Relaxed point defects in CaSn3O7 (Cc)

Each is one defect in a periodic cell, named by the atoms that it adds and removes. Nearby atoms may have rearranged, and its site needn't be the most stable one. Unless it was free, the lattice is the bulk crystal's, which may come from another functional.

O in place of one Sn atom (Ca8O57Sn23, charge +1, atomic moments summing to 2.5 μB), loosely relaxed in r2SCAN:
88
Lattice="4.7377 2.6098 9.0244 6.6262 0 -9.1463 3.3131 10.4392 -4.5731" pbc="T T T"
O 8.281 7.478 -10.082
O 9.537 10.399 -9.706
Sn 8.213 9.149 -8.869
Sn 8.208 3.91 -8.828
O 9.999 8.563 -7.861
O 6.655 2.958 -7.762
O 6.638 8.182 -7.812
O 11.885 10.635 -7.813
Ca 9.839 6.354 -7.6
O 7.886 5.287 -7.386
O 7.884 10.478 -7.384
Sn 6.558 6.535 -6.577
Sn 6.656 1.356 -6.496
Sn 11.547 9.066 -6.55
O 4.964 2.243 -5.594
O 10.14 5.012 -5.608
O 8.338 7.156 -5.581
O 4.956 7.517 -5.564
O 8.386 1.915 -5.511
O 10.236 10.124 -5.484
O 11.456 7.388 -5.4
Ca 8.123 4.111 -5.283
Ca 8.132 9.335 -5.227
O 6.181 5.216 -5.099
O 6.112 10.323 -5.114
O 14.39 12.797 -5.07
Sn 4.887 3.904 -4.294
Sn 9.856 6.544 -4.275
O 13.32 12.571 -4.271
Sn 4.898 9.044 -4.185
Sn 9.942 11.754 -4.238
O 6.662 3.29 -3.402
O 8.483 5.426 -3.352
O 3.306 2.877 -3.282
O 11.514 5.726 -3.316
O 8.548 10.656 -3.308
O 11.497 10.747 -3.263
O 6.738 8.542 -3.245
O 9.831 3.005 -3.052
O 9.799 8.201 -3.05
Ca 6.445 6.356 -2.959
O 3.677 8.085 -2.977
Ca 6.536 1.148 -2.842
O 4.559 5.158 -2.765
O 4.572 10.543 -2.844
Sn 3.194 1.257 -1.998
Sn 8.202 3.915 -1.993
Sn 3.244 6.455 -1.991
Sn 11.421 9.053 -1.994
Sn 8.26 9.143 -1.931
O 6.844 5.023 -1.076
O 7.776 2.243 -1.025
O 1.639 2.28 -0.957
O 9.856 4.814 -1.027
O 9.891 9.993 -0.968
O 6.832 10.22 -1.042
O 4.912 1.812 -0.925
O 5.019 7.026 -0.866
O 8.156 7.421 -0.767
O 11.307 7.368 -0.781
Ca 4.821 9.213 -0.796
O 11.318 12.641 -0.84
Ca 4.863 4.031 -0.678
O 2.902 5.134 -0.522
Sn 9.756 6.495 0.24
Sn 9.767 11.724 0.235
Sn 6.584 6.472 0.331
Sn 6.605 11.719 0.342
O 9.78 3.174 1.229
O 3.35 3.308 1.332
O 5.211 5.368 1.269
O 8.223 5.593 1.28
O 8.227 10.851 1.292
Ca 3.229 1.117 1.543
O 6.516 3.003 1.531
O 6.497 8.189 1.475
O 9.679 8.206 1.474
Sn 8.141 9.079 2.454
Sn 4.895 3.911 2.64
Sn 8.037 3.965 2.578
O 6.603 9.961 3.534
O 6.515 4.79 3.613
O 4.841 2.188 3.781
O 7.991 7.415 3.768
Sn 6.457 6.531 4.799
O 6.33 8.241 6.033
O 6.257 2.994 6.104
Sn 4.76 4.079 7

O in place of one Sn atom (Ca8O57Sn23, charge -1, atomic moments summing to 0.9 μB), loosely relaxed in r2SCAN:
88
Lattice="4.7377 2.6098 9.0244 6.6262 0 -9.1463 3.3131 10.4392 -4.5731" pbc="T T T"
O 8.269 7.498 -10.106
O 9.552 10.346 -9.688
O 8.214 4.705 -8.936
Sn 8.201 9.142 -8.855
O 11.842 10.652 -7.892
O 6.621 8.146 -7.815
O 9.99 8.566 -7.812
O 7.973 5.477 -7.731
O 6.6 3.049 -7.528
Ca 10.007 6.409 -7.439
O 7.902 10.466 -7.37
Sn 6.545 1.287 -6.563
Sn 6.466 6.567 -6.549
Sn 11.563 9.17 -6.516
Ca 8.189 4.031 -5.825
O 8.301 7.008 -5.682
O 10.19 5.019 -5.584
O 10.169 10.261 -5.627
O 8.3 1.891 -5.473
O 4.942 7.451 -5.454
O 4.964 2.196 -5.399
O 11.452 7.428 -5.371
Ca 8.225 9.232 -5.254
O 6.278 5.109 -5.155
O 6.271 10.22 -5.162
Sn 13.067 11.766 -4.361
Sn 4.9 3.909 -4.27
Sn 4.889 9.14 -4.261
Sn 9.907 6.454 -4.201
Sn 9.867 11.75 -4.245
O 8.455 10.659 -3.356
O 8.479 5.423 -3.338
O 11.557 5.638 -3.278
O 11.53 10.87 -3.328
O 3.336 2.933 -3.219
O 6.606 3.345 -3.191
O 3.307 8.186 -3.224
O 9.726 8.267 -3.204
O 6.647 8.46 -3.227
Ca 6.503 1.15 -3.022
O 9.846 3.003 -3.023
Ca 6.466 6.28 -2.971
O 12.945 8.231 -3.029
O 4.487 5.244 -2.756
O 4.581 10.494 -2.804
Sn 11.365 9.186 -2.109
Sn 3.202 1.237 -2.009
Sn 8.259 3.923 -1.986
Sn 3.195 6.571 -2.022
Sn 8.19 9.165 -1.966
O 9.844 10.065 -1.064
O 6.826 10.286 -1.085
O 4.99 1.89 -0.95
O 9.905 4.787 -0.985
O 6.835 4.976 -1.036
O 1.729 2.115 -0.933
O 4.913 7.068 -0.919
O 11.071 7.524 -0.95
O 8.134 2.209 -0.812
O 8.155 7.434 -0.787
O 11.311 12.619 -0.784
Ca 4.876 9.297 -0.684
Ca 4.754 4.05 -0.589
O 2.786 5.214 -0.324
Sn 9.754 11.724 0.239
Sn 6.666 6.487 0.326
Sn 9.89 6.458 0.302
Sn 6.59 11.763 0.322
Ca 3.105 1.285 1.345
O 5.302 5.44 1.274
O 8.283 5.635 1.307
O 8.213 10.81 1.274
O 3.593 3.372 1.448
O 6.566 3 1.515
O 9.652 3.002 1.498
O 6.477 8.227 1.478
O 9.651 8.248 1.5
Sn 8.142 3.906 2.549
Sn 8.082 9.124 2.514
Sn 5.011 3.909 2.686
O 6.614 4.795 3.603
O 6.568 10 3.592
O 4.861 2.203 3.842
O 7.988 7.429 3.802
O 7.994 12.604 3.791
Sn 6.468 6.51 4.854
O 6.328 2.945 6.038
Sn 4.865 3.918 7.163

O in place of one Sn atom (Ca8O57Sn23, charge -3, atomic moments summing to 0.9 μB), loosely relaxed in r2SCAN:
88
Lattice="4.7377 2.6098 9.0244 6.6262 0 -9.1463 3.3131 10.4392 -4.5731" pbc="T T T"
O 8.323 7.456 -10.015
O 9.562 10.347 -9.69
Sn 8.209 3.888 -8.794
Sn 8.223 9.164 -8.827
O 11.814 10.613 -7.965
O 6.62 2.987 -7.753
O 6.657 8.172 -7.794
O 9.958 8.572 -7.765
Ca 9.853 6.383 -7.613
O 7.896 5.289 -7.362
O 7.893 10.516 -7.369
Sn 6.476 1.28 -6.591
Sn 6.551 6.541 -6.561
Sn 11.601 9.17 -6.528
O 8.301 1.889 -5.581
O 10.133 5.01 -5.629
O 8.349 7.167 -5.579
O 4.963 7.55 -5.602
O 10.201 10.214 -5.562
O 4.99 2.29 -5.404
O 11.451 7.399 -5.384
Ca 8.112 4.078 -5.243
Ca 8.152 9.344 -5.198
O 6.184 5.248 -5.074
O 6.138 10.306 -5.132
Sn 4.53 9.24 -4.47
Sn 9.875 6.529 -4.264
Sn 9.968 11.818 -4.309
Sn 4.886 3.939 -4.247
O 12.796 11.043 -3.561
O 8.42 5.527 -3.357
O 6.665 3.358 -3.35
O 11.516 5.656 -3.305
O 8.648 10.723 -3.295
O 3.281 2.927 -3.206
O 9.725 3.113 -3.23
O 6.918 8.618 -3.239
O 11.507 10.795 -3.167
Ca 6.349 6.523 -3.021
O 4.103 7.96 -2.99
O 9.884 8.216 -3.045
Ca 6.547 1.175 -2.945
O 4.5 10.558 -2.927
O 4.557 5.179 -2.718
Sn 3.192 1.275 -1.987
Sn 8.201 3.997 -1.994
Sn 3.236 6.491 -1.986
Sn 11.455 9.024 -1.924
Sn 8.314 9.171 -1.933
O 7.78 2.292 -1.085
O 9.837 4.89 -1.07
O 6.82 5.107 -1.088
O 6.866 10.27 -1.077
O 9.93 9.994 -0.951
O 4.894 1.874 -0.924
O 1.645 2.278 -0.923
Ca 4.866 9.251 -0.924
O 11.302 12.623 -0.773
Ca 4.856 4.077 -0.664
O 4.913 7.042 -0.732
O 11.311 7.379 -0.73
O 8.176 7.464 -0.746
O 2.886 5.123 -0.508
Sn 6.572 6.508 0.347
Sn 9.741 6.498 0.263
Sn 6.559 11.744 0.316
Sn 9.768 11.752 0.256
O 8.219 10.854 1.226
O 3.348 3.265 1.342
O 5.207 5.369 1.285
O 8.19 5.704 1.327
O 6.484 8.203 1.441
Ca 3.207 1.036 1.504
O 6.49 3.02 1.513
O 9.565 3.237 1.513
O 9.665 8.225 1.503
Sn 8.109 9.102 2.494
Sn 4.91 3.901 2.638
Sn 8.095 3.961 2.57
O 6.544 4.788 3.596
O 6.624 9.814 3.555
O 7.854 12.748 3.561
O 4.837 2.209 3.783
O 8 7.37 3.798
Sn 6.445 6.519 4.811
O 6.327 3.056 6.007
O 6.335 8.202 6.112
Sn 4.745 3.944 7.055

O in place of one Sn atom (Ca8O57Sn23, charge -5, atomic moments summing to 0.9 μB), loosely relaxed in r2SCAN:
88
Lattice="4.7377 2.6098 9.0244 6.6262 0 -9.1463 3.3131 10.4392 -4.5731" pbc="T T T"
O 8.25 7.549 -10.143
O 9.637 10.362 -9.639
Sn 8.236 9.125 -8.882
O 7.046 2.337 -8.17
O 10.002 8.378 -7.885
O 11.835 10.664 -7.919
O 6.642 8.157 -7.84
Ca 9.578 5.989 -7.745
O 7.438 5.061 -7.412
O 7.946 10.443 -7.39
Sn 6.65 1.24 -6.561
Sn 11.522 9.1 -6.59
Sn 6.509 6.587 -6.519
O 5.973 3.272 -6.161
O 8.389 7.114 -5.703
O 10.161 10.236 -5.678
O 8.403 1.951 -5.561
O 10.136 5.026 -5.646
O 4.912 7.61 -5.608
O 11.512 7.451 -5.365
Ca 8.069 4.133 -5.283
Ca 8.167 9.297 -5.255
O 6.211 10.326 -5.224
O 4.742 1.982 -5.078
O 6.244 5.489 -4.872
Sn 4.966 3.999 -4.348
Sn 9.928 6.541 -4.295
Sn 4.915 9.135 -4.271
Sn 13.071 11.715 -4.339
Sn 9.865 11.756 -4.268
O 11.562 5.644 -3.368
O 6.721 8.496 -3.432
O 8.351 10.789 -3.404
O 6.78 3.361 -3.318
O 8.555 5.466 -3.35
O 3.313 8.117 -3.264
O 9.735 8.361 -3.287
O 11.499 10.853 -3.336
O 3.371 3.023 -3.226
O 9.862 2.999 -3.08
O 12.94 8.305 -3.144
Ca 6.523 1.198 -3.002
O 4.607 5.267 -2.832
Ca 6.561 6.388 -2.781
O 4.683 10.34 -2.703
Sn 3.25 1.27 -2.137
Sn 8.182 9.233 -2.051
Sn 8.352 3.958 -1.956
Sn 3.26 6.504 -1.998
Sn 11.389 9.088 -2.038
O 5.076 1.933 -1.081
O 1.829 2.223 -1.121
O 9.841 10.11 -1.12
O 9.945 4.754 -1.009
O 6.905 4.911 -0.978
O 5.087 7.107 -1.048
O 7.915 7.518 -1.02
O 11.005 7.454 -0.993
O 6.853 10.267 -1.048
O 8.16 2.197 -0.812
O 11.334 12.647 -0.787
Ca 4.757 4.132 -0.657
O 2.888 5.22 -0.605
Ca 4.947 9.232 -0.641
Sn 9.772 11.741 0.197
Sn 6.798 6.506 0.324
Sn 6.609 11.781 0.256
Sn 10.541 6.537 0.686
Ca 2.75 1.58 1.059
O 8.213 10.879 1.235
O 3.718 3.452 1.311
O 5.317 5.574 1.271
O 8.483 5.668 1.28
O 6.593 3.03 1.488
O 6.507 8.264 1.455
O 9.607 8.311 1.523
O 9.691 2.942 1.577
Sn 8.154 3.937 2.486
Sn 8.075 9.193 2.489
Sn 5.026 3.998 2.646
O 6.528 10.021 3.533
O 6.639 4.843 3.573
O 4.897 2.265 3.798
O 8.01 7.464 3.758
O 8 12.625 3.827
Sn 6.504 6.568 4.863
O 6.334 2.972 5.997
Sn 4.89 3.975 7.179

Ca in place of one O atom (Ca9O55Sn24, charge +2), relaxed in r2SCAN:
88
Lattice="4.7377 2.6098 9.0244 6.6262 0 -9.1463 3.3131 10.4392 -4.5731" pbc="T T T"
O 8.372 7.483 -9.995
O 9.573 10.473 -9.648
Sn 8.243 9.21 -8.862
Sn 8.247 3.801 -8.842
O 11.837 10.671 -7.858
O 6.689 8.193 -7.803
O 10.007 8.523 -7.834
Ca 9.705 6.314 -7.732
O 7.889 10.506 -7.371
O 7.675 5.045 -7.342
Sn 6.672 1.255 -6.658
Sn 6.506 6.581 -6.568
Sn 11.566 9.149 -6.546
O 10.094 4.961 -5.721
O 8.325 7.106 -5.67
O 10.158 10.164 -5.577
O 8.484 1.887 -5.525
O 4.965 2.37 -5.546
O 11.516 7.423 -5.407
O 5.041 7.491 -5.374
Ca 8.106 9.319 -5.308
Ca 8.155 4.006 -5.16
O 6.159 5.047 -5.228
O 6.203 10.454 -5.041
Sn 9.916 6.541 -4.556
Sn 4.849 3.907 -4.205
Sn 4.952 9.118 -4.212
Sn 9.905 11.703 -4.237
Sn 13.101 11.7 -4.246
O 8.518 10.615 -3.35
O 6.755 3.355 -3.275
O 6.799 8.507 -3.313
O 3.293 2.943 -3.179
O 8.665 5.609 -3.176
O 11.373 5.722 -3.211
O 3.337 8.103 -3.193
O 11.535 10.849 -3.247
O 9.774 3.039 -3.082
Ca 6.516 1.145 -2.964
O 9.864 8.104 -3.012
O 12.953 8.236 -3.046
Ca 6.486 6.363 -2.929
O 4.604 5.221 -2.747
O 4.683 10.31 -2.671
Sn 3.251 1.299 -1.97
Sn 3.267 6.477 -1.982
Sn 8.23 9.198 -1.953
Sn 11.511 9.234 -1.987
Sn 8.218 3.784 -1.883
Sn 9.831 6.49 -1.669
O 6.92 5.006 -1.051
O 5.076 1.9 -1.008
O 1.593 2.252 -1.011
O 5.07 7.064 -0.97
O 9.902 10.017 -1.023
O 6.88 10.183 -0.961
O 9.953 4.642 -0.928
O 8.166 7.399 -0.922
O 8.166 2.114 -0.771
O 11.312 12.629 -0.786
O 11.305 7.423 -0.732
Ca 4.882 4.079 -0.635
Ca 4.857 9.253 -0.594
O 2.868 5.101 -0.545
Sn 9.78 11.724 0.237
Sn 6.649 6.482 0.402
Sn 6.619 11.721 0.353
O 3.437 3.284 1.25
O 5.157 5.451 1.257
O 8.111 5.526 1.358
O 8.235 10.997 1.379
O 6.483 2.988 1.478
O 9.643 2.952 1.539
O 6.519 8.26 1.479
O 9.568 8.582 1.485
Ca 10.038 6.491 1.619
Ca 3.212 1.133 1.683
Sn 4.952 3.911 2.599
Sn 8.088 3.884 2.556
Sn 8.085 9.245 2.604
O 6.538 10.023 3.622
O 6.511 4.77 3.656
O 4.855 2.196 3.768
O 7.981 7.441 3.822
O 8.017 12.587 3.865
Sn 6.444 6.517 4.848
O 6.381 2.997 6.053
Sn 4.831 3.704 7.101

Ca in place of one O atom (Ca9O55Sn24, charge +4), loosely relaxed in r2SCAN:
88
Lattice="4.7377 2.6098 9.0244 6.6262 0 -9.1463 3.3131 10.4392 -4.5731" pbc="T T T"
O 8.393 7.469 -9.972
O 9.634 10.439 -9.566
Sn 8.259 3.849 -8.803
Sn 8.268 9.172 -8.807
O 11.852 10.749 -7.924
O 6.724 8.21 -7.752
O 10.051 8.543 -7.812
Ca 9.79 6.336 -7.734
O 7.803 5.234 -7.399
O 7.308 2.655 -7.268
O 7.91 10.498 -7.344
Sn 6.38 0.992 -6.685
Sn 6.549 6.581 -6.543
Sn 11.59 9.128 -6.545
O 10.077 4.946 -5.659
O 4.976 2.276 -5.615
O 8.289 7.117 -5.525
O 10.205 10.148 -5.546
Ca 8.146 3.884 -5.412
O 11.527 7.406 -5.38
O 6.196 4.948 -5.301
Ca 8.134 9.315 -5.271
O 5.091 7.398 -5.237
O 6.185 10.373 -5.076
Sn 9.924 6.525 -4.505
Sn 13.074 11.639 -4.319
Sn 4.908 3.847 -4.214
Sn 4.92 9.108 -4.177
Sn 9.922 11.692 -4.188
O 6.846 3.262 -3.394
O 8.517 10.608 -3.329
O 3.341 2.911 -3.191
O 11.406 5.712 -3.163
O 3.315 8.129 -3.168
O 6.714 8.59 -3.151
O 11.553 10.829 -3.238
O 9.811 3.021 -3.09
O 8.686 5.6 -3.116
Ca 6.504 6.388 -3.002
O 12.969 8.236 -3.034
O 9.862 8.108 -2.946
Ca 6.523 1.12 -2.831
O 4.647 5.2 -2.779
O 4.649 10.385 -2.626
Sn 3.262 1.288 -1.957
Sn 3.295 6.449 -1.985
Sn 11.517 9.221 -1.952
Sn 8.232 3.785 -1.931
Sn 8.211 9.27 -1.875
Sn 9.784 6.514 -1.602
O 6.937 5.004 -1.093
O 9.913 10.053 -0.988
O 6.824 10.404 -0.985
O 5.047 1.873 -0.933
O 1.653 2.25 -0.909
O 9.96 4.643 -0.905
O 5.057 7.031 -0.941
O 8.14 7.464 -0.862
O 8.139 2.096 -0.813
O 11.37 12.65 -0.766
O 11.306 7.39 -0.682
Ca 4.918 4.071 -0.616
Ca 4.928 9.215 -0.593
O 2.921 5.074 -0.547
Sn 9.87 11.755 0.28
Sn 6.652 6.466 0.395
Sn 6.851 11.647 0.598
O 5.196 5.418 1.283
O 3.391 3.3 1.386
O 8.117 5.52 1.353
Ca 3.191 1.127 1.467
O 9.501 2.906 1.465
O 6.446 2.96 1.531
O 6.535 8.282 1.467
O 9.621 8.572 1.501
O 8.425 10.936 1.511
Ca 10.072 6.476 1.599
Sn 8 3.912 2.573
Sn 4.928 3.909 2.651
Sn 8.161 9.131 2.684
O 6.576 10.011 3.561
O 6.489 4.765 3.699
O 8.011 7.367 3.827
O 4.87 2.22 3.894
O 8.004 12.618 3.899
Sn 6.456 6.504 4.892
O 6.389 3.033 6.08
Sn 4.866 3.782 7.139

Ca in place of one O atom (Ca9O55Sn24, charge +3, atomic moments summing to 0.7 μB), relaxed in r2SCAN:
88
Lattice="4.7377 2.6098 9.0244 6.6262 0 -9.1463 3.3131 10.4392 -4.5731" pbc="T T T"
O 8.369 7.481 -10.001
O 9.571 10.398 -9.559
Sn 8.305 3.887 -8.945
Sn 8.221 9.157 -8.81
O 11.828 10.682 -7.857
O 6.666 8.164 -7.801
O 10.013 8.495 -7.798
Ca 9.728 6.304 -7.712
O 7.649 4.937 -7.354
O 7.882 10.476 -7.339
Sn 6.498 6.557 -6.568
Sn 6.614 1.155 -6.508
Sn 11.569 9.148 -6.539
O 10.099 4.96 -5.724
O 8.317 7.075 -5.686
O 8.394 1.895 -5.557
O 5.027 2.356 -5.573
O 10.163 10.156 -5.557
O 11.528 7.416 -5.405
O 5.035 7.489 -5.38
Ca 8.105 9.299 -5.284
O 6.176 5.049 -5.22
Ca 8.164 4.022 -5.138
O 6.202 10.454 -5.04
Sn 9.925 6.542 -4.561
Sn 13.1 11.708 -4.267
Sn 4.865 3.909 -4.207
Sn 4.939 9.129 -4.227
Sn 9.899 11.702 -4.229
O 6.746 3.344 -3.265
O 6.773 8.53 -3.299
O 8.506 10.624 -3.346
O 3.309 2.932 -3.182
O 8.672 5.615 -3.181
O 11.384 5.719 -3.205
O 3.338 8.137 -3.198
O 11.543 10.876 -3.246
O 9.759 3.048 -3.102
O 9.861 8.111 -3.025
O 12.962 8.236 -3.044
Ca 6.503 1.134 -2.908
Ca 6.492 6.377 -2.934
O 4.61 5.235 -2.767
O 4.648 10.354 -2.694
Sn 3.256 1.293 -1.964
Sn 3.283 6.508 -2.011
Sn 11.511 9.253 -2.008
Sn 8.22 3.79 -1.885
Sn 8.219 9.217 -1.944
Sn 9.827 6.503 -1.679
O 6.943 5.024 -1.055
O 5.073 1.902 -1.002
O 1.585 2.252 -0.955
O 5.091 7.063 -0.981
O 9.9 10.025 -1.032
O 6.85 10.216 -0.983
O 9.962 4.659 -0.926
O 8.174 7.418 -0.92
O 8.164 2.124 -0.765
O 11.318 7.431 -0.753
O 11.317 12.631 -0.767
Ca 4.919 4.091 -0.66
O 2.939 5.161 -0.563
Ca 4.875 9.223 -0.571
Sn 9.766 11.731 0.232
Sn 6.598 11.728 0.345
Sn 6.661 6.485 0.405
O 3.415 3.305 1.222
O 5.172 5.447 1.253
O 8.119 5.521 1.369
O 8.224 10.993 1.359
O 6.478 2.983 1.483
O 6.517 8.27 1.467
O 9.567 8.553 1.485
O 9.658 2.967 1.557
Ca 10.061 6.468 1.573
Ca 3.194 1.151 1.651
Sn 4.948 3.913 2.59
Sn 8.069 3.878 2.558
Sn 8.087 9.242 2.595
O 6.543 10.016 3.623
O 6.513 4.762 3.66
O 4.825 2.207 3.764
O 7.995 7.418 3.81
O 8.006 12.596 3.844
Sn 6.457 6.516 4.844
O 6.377 3.009 6.059
Sn 4.823 3.721 7.088

Ca in place of one Sn atom (Ca9O56Sn23, charge -2), loosely relaxed in r2SCAN:
88
Lattice="4.7377 2.6098 9.0244 6.6262 0 -9.1463 3.3131 10.4392 -4.5731" pbc="T T T"
O 8.312 7.501 -10.072
O 9.538 10.423 -9.639
Sn 8.198 3.941 -8.859
Sn 8.208 9.16 -8.863
O 10.013 8.527 -7.862
O 11.816 10.634 -7.927
O 6.645 2.962 -7.802
O 6.656 8.153 -7.805
Ca 9.818 6.357 -7.538
O 7.878 5.264 -7.368
O 7.902 10.467 -7.362
Sn 6.517 1.308 -6.567
Sn 6.542 6.517 -6.572
Sn 11.577 9.128 -6.543
O 8.341 1.911 -5.567
O 10.153 4.993 -5.606
O 8.354 7.115 -5.565
O 4.998 7.52 -5.564
O 10.172 10.182 -5.608
O 4.992 2.324 -5.472
O 11.451 7.392 -5.376
Ca 8.133 4.085 -5.251
Ca 8.163 9.297 -5.241
O 6.211 5.218 -5.071
O 6.241 10.397 -5.087
Sn 4.896 3.935 -4.261
Sn 4.859 9.167 -4.306
Ca 13.083 11.733 -4.324
Sn 9.9 6.503 -4.233
Sn 9.924 11.713 -4.223
O 6.688 3.336 -3.313
O 8.484 5.442 -3.333
O 11.538 5.634 -3.289
O 6.699 8.554 -3.276
O 8.487 10.658 -3.32
O 3.323 2.924 -3.221
O 11.391 10.799 -3.186
O 9.792 3.023 -3.11
O 3.559 8.075 -3.142
O 9.78 8.212 -3.08
Ca 6.468 6.382 -2.959
O 12.951 8.204 -3.033
Ca 6.528 1.16 -2.901
O 4.542 10.511 -2.813
O 4.576 5.201 -2.746
Sn 3.242 1.281 -1.998
Sn 8.233 3.924 -1.958
Sn 3.246 6.492 -1.987
Sn 8.233 9.15 -1.955
Sn 11.4 9.158 -2.04
O 6.827 10.231 -1.056
O 4.993 1.877 -0.965
O 9.88 4.817 -1.034
O 6.85 5.023 -1.05
O 7.93 2.23 -0.924
O 1.696 2.309 -0.945
O 5.045 7.086 -0.944
O 9.844 9.977 -0.944
O 8.147 7.422 -0.817
O 11.294 7.437 -0.782
Ca 4.815 9.279 -0.751
O 11.291 12.654 -0.766
Ca 4.86 4.058 -0.654
O 2.926 5.183 -0.487
Sn 9.759 6.508 0.223
Sn 9.764 11.732 0.243
Sn 6.584 6.504 0.325
Sn 6.578 11.729 0.328
O 3.364 3.328 1.314
O 5.196 5.421 1.264
O 8.215 5.683 1.29
O 8.22 10.855 1.26
O 6.488 8.206 1.435
O 6.47 3.022 1.506
O 9.602 3.178 1.547
O 9.649 8.209 1.501
Ca 3.167 1.141 1.58
Sn 8.116 9.105 2.505
Sn 4.927 3.92 2.629
Sn 8.096 3.961 2.555
O 6.595 9.846 3.529
O 6.555 4.812 3.579
O 8.122 12.725 3.695
O 4.824 2.2 3.77
O 7.997 7.395 3.801
Sn 6.455 6.526 4.834
O 6.361 3.04 6.018
Sn 4.816 3.907 7.099

Ca in place of one Sn atom (Ca9O56Sn23, charge -1, atomic moments summing to 0.8 μB), loosely relaxed in r2SCAN:
88
Lattice="4.7377 2.6098 9.0244 6.6262 0 -9.1463 3.3131 10.4392 -4.5731" pbc="T T T"
O 8.289 7.535 -10.131
O 9.539 10.422 -9.64
Sn 8.204 9.165 -8.863
Sn 8.203 3.937 -8.848
O 11.819 10.633 -7.92
O 6.644 2.96 -7.798
O 6.662 8.15 -7.817
O 10.005 8.542 -7.839
Ca 9.82 6.361 -7.525
O 7.882 5.261 -7.363
O 7.914 10.467 -7.352
Sn 6.501 1.316 -6.56
Sn 6.549 6.514 -6.573
Sn 11.6 9.112 -6.552
O 8.342 1.894 -5.579
O 10.148 4.986 -5.598
O 8.354 7.117 -5.563
O 5.003 7.521 -5.581
O 10.213 10.176 -5.561
O 4.986 2.326 -5.469
O 11.451 7.394 -5.379
Ca 8.126 4.078 -5.251
Ca 8.173 9.293 -5.232
O 6.21 5.222 -5.068
O 6.25 10.394 -5.087
Sn 4.898 3.939 -4.258
Sn 4.9 9.132 -4.304
Ca 13.083 11.735 -4.327
Sn 9.895 6.5 -4.238
Sn 9.875 11.77 -4.231
O 6.695 3.331 -3.318
O 8.492 5.432 -3.329
O 11.539 5.65 -3.29
O 6.706 8.55 -3.273
O 8.491 10.665 -3.321
O 3.322 2.925 -3.22
O 3.562 8.074 -3.166
O 11.355 10.753 -3.232
O 9.803 3.009 -3.083
O 9.779 8.213 -3.081
Ca 6.476 6.372 -2.955
O 12.948 8.21 -3.043
Ca 6.538 1.164 -2.901
O 4.515 10.519 -2.846
O 4.573 5.205 -2.743
Sn 3.241 1.28 -2.001
Sn 8.231 3.923 -1.953
Sn 3.246 6.499 -1.996
Sn 11.396 9.099 -2.02
Sn 8.234 9.151 -1.95
O 6.824 10.234 -1.063
O 4.994 1.89 -0.976
O 9.882 4.805 -1.022
O 6.843 5.016 -1.047
O 9.858 9.984 -0.962
O 7.923 2.224 -0.916
O 1.699 2.306 -0.94
O 5.033 7.091 -0.938
O 8.148 7.419 -0.818
O 11.293 7.416 -0.775
O 11.287 12.644 -0.78
Ca 4.837 4.079 -0.655
Ca 4.816 9.283 -0.746
O 2.902 5.213 -0.481
Sn 9.753 6.501 0.234
Sn 9.765 11.731 0.246
Sn 6.581 6.5 0.322
Sn 6.581 11.727 0.328
O 3.372 3.329 1.306
O 5.195 5.423 1.269
O 8.209 5.681 1.294
O 8.222 10.856 1.265
O 6.498 8.205 1.43
O 6.471 3.03 1.517
O 9.656 8.21 1.493
Ca 3.163 1.146 1.571
O 9.59 3.163 1.556
Sn 8.124 9.095 2.503
Sn 4.923 3.923 2.635
Sn 8.093 3.975 2.562
O 6.602 9.855 3.524
O 6.551 4.809 3.589
O 8.146 12.738 3.708
O 4.827 2.2 3.777
O 8 7.398 3.8
Sn 6.458 6.527 4.826
O 6.357 3.035 6.029
Sn 4.819 3.944 7.083

Sn in place of one O atom (Ca8O55Sn25, charge +2), loosely relaxed in r2SCAN:
88
Lattice="4.7377 2.6098 9.0244 6.6262 0 -9.1463 3.3131 10.4392 -4.5731" pbc="T T T"
O 8.338 7.547 -10.166
O 9.47 10.417 -9.74
Sn 8.188 9.152 -8.862
Sn 8.199 3.863 -8.784
O 11.769 10.676 -7.981
O 6.66 8.132 -7.863
O 9.98 8.538 -7.913
O 6.584 2.899 -7.83
Ca 9.79 6.352 -7.498
O 7.864 10.472 -7.383
O 7.844 5.225 -7.331
Sn 11.524 9.128 -6.658
Sn 6.561 6.56 -6.547
Sn 6.651 1.481 -6.366
O 8.413 2.009 -5.581
O 10.189 5.048 -5.57
O 8.366 7.17 -5.59
O 4.967 7.595 -5.627
O 10.237 10.267 -5.629
O 5.007 2.357 -5.466
O 11.462 7.478 -5.389
Ca 8.168 9.364 -5.259
Ca 8.171 4.194 -5.217
O 6.22 10.453 -5.109
O 6.207 5.301 -5.014
Sn 4.864 9.212 -4.363
Sn 9.9 6.604 -4.256
Sn 4.893 3.993 -4.249
Sn 9.889 11.748 -4.23
Sn 13.118 10.651 -3.919
O 6.726 3.308 -3.389
O 3.295 2.959 -3.28
O 8.507 5.557 -3.294
O 11.551 5.781 -3.28
O 6.63 8.64 -3.268
O 8.475 10.683 -3.33
O 3.718 7.868 -3.183
O 9.779 3.098 -3.149
O 12.986 8.499 -3.139
O 11.269 10.688 -3.13
O 9.774 8.239 -3.034
Ca 6.46 1.156 -2.936
Ca 6.434 6.466 -2.931
O 4.367 10.538 -2.857
O 4.616 5.133 -2.647
Sn 8.153 3.987 -2.084
Sn 3.234 1.328 -2.03
Sn 8.201 9.185 -1.957
Sn 11.342 9.069 -1.882
Sn 3.348 6.404 -1.821
O 6.838 5.039 -1.05
O 6.793 10.269 -1.061
O 5.049 1.883 -1.028
O 1.675 2.335 -0.993
O 9.84 4.669 -0.922
O 5.047 7.107 -0.892
O 9.8 9.965 -0.895
O 8.062 2.417 -0.758
O 8.133 7.446 -0.805
O 11.308 7.354 -0.772
Ca 4.802 9.29 -0.796
O 11.309 12.64 -0.826
Ca 4.877 4.023 -0.556
O 2.875 5.135 -0.421
Sn 9.763 11.747 0.228
Sn 6.581 6.5 0.349
Sn 9.724 6.576 0.251
Sn 6.593 11.754 0.342
Sn 9.777 2.904 0.388
O 3.365 3.296 1.34
O 5.182 5.439 1.289
O 8.222 5.707 1.307
O 8.21 10.886 1.273
O 6.496 8.235 1.429
O 6.455 3.029 1.494
O 9.699 8.224 1.502
Ca 3.138 1.112 1.574
Sn 8.145 9.116 2.415
Sn 4.917 3.923 2.648
Sn 8.1 3.984 2.587
O 6.572 9.877 3.419
O 6.554 4.831 3.572
O 8.044 12.875 3.695
O 4.832 2.216 3.792
O 8.016 7.49 3.801
Sn 6.464 6.564 4.744
O 6.366 3.053 5.992
Sn 4.835 4.008 6.939
